Relaxed surfaces of LiAlO2 (I-42d)

Miller indices refer to the conventional cell with roughly a = 4.4 Å, c = 8.3 Å. A slab's termination, or an adsorbate's site, needn't be the most stable one. Unless it was free, the lattice is the bulk crystal's, which may come from another functional.

A (112) slab (20 Al, 20 Li and 40 O atoms), relaxed in r2SCAN with the first 32 atoms held:
80
Lattice="8.1038 0 0 1.4408 7.9747 0 0 0 26.5159" pbc="T T F"
O 1.757 0.529 12.012
O 6.798 1.355 12.012
O 6.53 4.517 12.012
O 3.466 5.343 12.012
O 3.837 2.475 12.226
O 1.182 3.642 12.226
O 8.609 6.462 12.226
O 5.955 7.63 12.226
Al 3.332 0.862 12.742
Li 0.473 1.859 12.742
Li 5.718 2.856 12.742
Al 2.859 3.853 12.742
Al 8.104 4.85 12.742
Li 5.245 5.846 12.742
Li 2.386 6.843 12.742
Al 7.631 7.84 12.742
O 3.218 0.79 14.504
O 2.95 3.951 14.504
O 7.991 4.777 14.504
O 7.723 7.938 14.504
O 8.361 1.909 14.717
O 5.707 3.077 14.717
O 5.03 5.896 14.717
O 2.375 7.064 14.717
Al 7.856 0.296 15.233
Li 4.997 1.293 15.233
Li 2.138 2.29 15.233
Al 7.383 3.287 15.233
Al 4.525 4.284 15.233
Li 1.666 5.281 15.233
Li 6.911 6.277 15.233
Al 4.052 7.274 15.233
Li 4.275 7.48 6.62
O 3.791 1.148 7.048
O 3.095 3.868 7.228
O 2.821 6.553 7.161
O 8.429 4.714 7.262
Li 4.406 5.33 7.436
O 5.797 6.533 7.353
O 8.05 7.634 7.455
Al 1.994 5.14 7.678
Al 5.011 0.222 7.834
Al 7.411 6.005 7.788
Li 7.817 3.151 7.909
Li 1.676 7.783 7.853
Al 3.176 2.395 8.002
O 5.274 0.979 9.471
O 2.369 1.974 9.475
O 2.024 5.099 9.5
O 7.189 5.826 9.564
O 0.077 0.271 9.739
O 7.357 2.979 9.688
O 4.755 4.183 9.74
O 4.173 7.043 9.874
Al 1.752 0.45 10.241
Al 6.879 1.353 10.21
Li 1.212 3.481 10.243
Al 6.436 4.397 10.244
Al 3.591 5.437 10.244
Li 8.903 6.396 10.275
Li 5.984 7.272 10.338
Li 4.18 2.408 10.399
O 4.903 1.498 16.947
O 1.571 5.485 16.947
O 7.447 3.445 16.983
O 4.116 7.433 16.983
O 7.705 0.18 17.087
O 4.373 4.166 17.086
Li 6.682 1.749 17.441
O 1.982 2.744 17.407
Li 3.351 5.737 17.44
O 6.754 6.732 17.408
Al 4.18 0.068 17.723
Al 3.724 2.584 17.735
Al 0.848 4.055 17.723
Al 8.496 6.572 17.736
Li 1.623 0.867 17.918
Li 6.396 4.856 17.919
O 3.5 1.206 18.909
O 8.272 5.193 18.909
